Relaxed structures: Ta4AlS8

One point defect at a time was put into Ta4AlS8: S vacancy (3-fold site); N interstitial. The perfect cell has 26 atoms. Its lattice was held, and the atoms relaxed.

Ta4AlS8 (I-4m2), relaxed in r2SCAN:
{"group": "I-4m2", "cell": {"a": 7.054, "c": 9.976}, "sites": [["Al", "2a", 0, 0, 0], ["S", "8i", 0, 0.2646, 0.8677], ["S", "8i", 0, 0.2652, 0.3673], ["Ta", "8i", 0, 0.2096, 0.6047]]}

Ta4AlS8 (I-4m2), relaxed in PBEsol:
{"group": "I-4m2", "cell": {"a": 6.988, "c": 9.882}, "sites": [["Al", "2a", 0, 0, 0], ["S", "8i", 0, 0.2667, 0.8667], ["S", "8i", 0, 0.268, 0.3659], ["Ta", "8i", 0, 0.2107, 0.6052]]}

A neutral S vacancy (3-fold site) in Ta4AlS8 (I-4m2), 26-atom cell, relaxed in r2SCAN:
25
Lattice="0 -4.9881 -4.9881 0 -4.9881 4.9881 -9.9763 0 0" pbc="T T T"
Ta -3.923 -4.081 -3.919
S -1.339 -3.73 -3.653
S -8.605 -3.594 -1.394
S -6.279 -6.277 -1.343
S -1.339 -6.337 -1.282
S -3.649 -3.692 -1.297
S -1.339 -1.335 -1.258
Ta -8.941 -5.947 -1.087
Ta -0.99 -3.959 -1.029
Ta -3.923 -1.069 -0.908
Al -4.95 -5.006 0.018
Ta -8.941 -3.902 0.959
Ta -5.897 -1.05 1.05
Ta -1.166 -6.072 1.084
S -6.296 -8.648 1.251
S -8.753 -6.288 1.299
S -1.339 -3.707 1.348
S -6.279 -3.646 1.289
S -8.641 -1.303 1.303
S -3.704 -6.34 1.352
S -8.674 -3.629 3.629
S -6.296 -6.239 3.66
S -3.736 -3.679 3.679
Ta -6.085 -3.899 3.899
Al -9.946 -4.976 4.976

A neutral S vacancy (3-fold site) in Ta4AlS8 (I-4m2), 26-atom cell, relaxed in PBEsol:
25
Lattice="0 -4.941 -4.941 0 -4.941 4.941 -9.882 0 0" pbc="T T T"
Ta -3.877 -4.02 -3.887
S -1.323 -3.657 -3.609
S -1.345 -6.291 -1.328
S -6.245 -6.227 -1.332
S -8.55 -3.598 -1.343
S -3.618 -3.643 -1.298
S -1.323 -1.332 -1.284
Ta -8.864 -5.959 -1.089
Ta -1.036 -3.919 -1.022
Ta -3.877 -1.054 -0.921
Al -4.906 -4.968 0.027
Al -9.871 -0.001 0.001
Ta -1.127 -5.98 1.039
Ta -8.864 -3.852 1.018
Ta -5.842 -1.052 1.052
S -6.248 -8.57 1.254
S -3.643 -6.29 1.349
S -8.617 -6.23 1.289
S -6.245 -3.609 1.286
S -8.531 -1.3 1.3
S -1.345 -3.613 1.35
S -6.248 -6.195 3.629
S -8.581 -3.604 3.604
S -3.662 -3.624 3.624
Ta -6.003 -3.851 3.851

A neutral N interstitial in Ta4AlS8 (I-4m2), 26-atom cell, relaxed in r2SCAN:
27
Lattice="0 -4.9881 -4.9881 0 -4.9881 4.9881 -9.9763 0 0" pbc="T T T"
S -6.346 -3.679 -3.603
S -1.369 -3.712 -3.613
S -8.664 -3.588 -1.4
S -3.735 -3.627 -1.361
S -6.423 -6.311 -1.296
S -1.377 -6.277 -1.278
S -6.346 -1.385 -1.309
S -1.369 -1.376 -1.276
Ta -1.037 -3.931 -1.057
Ta -8.985 -5.94 -1.039
Al -5.062 -4.949 -0.039
Al -0.066 -0.038 0.038
Ta -3.935 -8.98 0.928
Ta -8.985 -3.949 0.952
Ta -1.177 -6.077 1.088
Ta -6.15 -1.08 1.08
S -8.786 -6.317 1.329
S -3.765 -6.286 1.298
S -6.423 -3.693 1.322
S -1.377 -3.71 1.289
S -8.738 -1.334 1.334
S -3.807 -1.415 1.415
S -8.899 -3.637 3.637
S -2.973 -3.683 3.683
N -4.573 -3.801 3.801
Ta -3.935 -5.916 3.992
Ta -6.44 -3.999 3.999

A neutral N interstitial in Ta4AlS8 (I-4m2), 26-atom cell, relaxed in PBEsol:
27
Lattice="0 -4.941 -4.941 0 -4.941 4.941 -9.882 0 0" pbc="T T T"
S -1.367 -3.666 -3.568
S -6.32 -3.631 -3.573
S -8.59 -3.559 -1.382
S -3.698 -3.574 -1.367
S -6.368 -6.251 -1.297
S -1.388 -6.23 -1.287
S -6.32 -1.368 -1.31
S -1.367 -1.373 -1.275
Ta -1.053 -3.89 -1.051
Ta -8.906 -5.913 -1.027
Al -5.01 -4.903 -0.038
Al -0.061 -0.049 0.049
Ta -3.92 -8.872 0.944
Ta -8.906 -3.914 0.972
Ta -1.169 -6.025 1.084
Ta -6.066 -1.078 1.078
S -8.685 -6.277 1.336
S -3.731 -6.242 1.301
S -1.388 -3.654 1.289
S -6.368 -3.644 1.31
S -8.635 -1.34 1.34
S -3.722 -1.393 1.393
S -8.818 -3.589 3.589
N -4.491 -3.739 3.739
S -2.881 -3.673 3.673
Ta -3.92 -5.885 3.931
Ta -6.357 -3.93 3.93
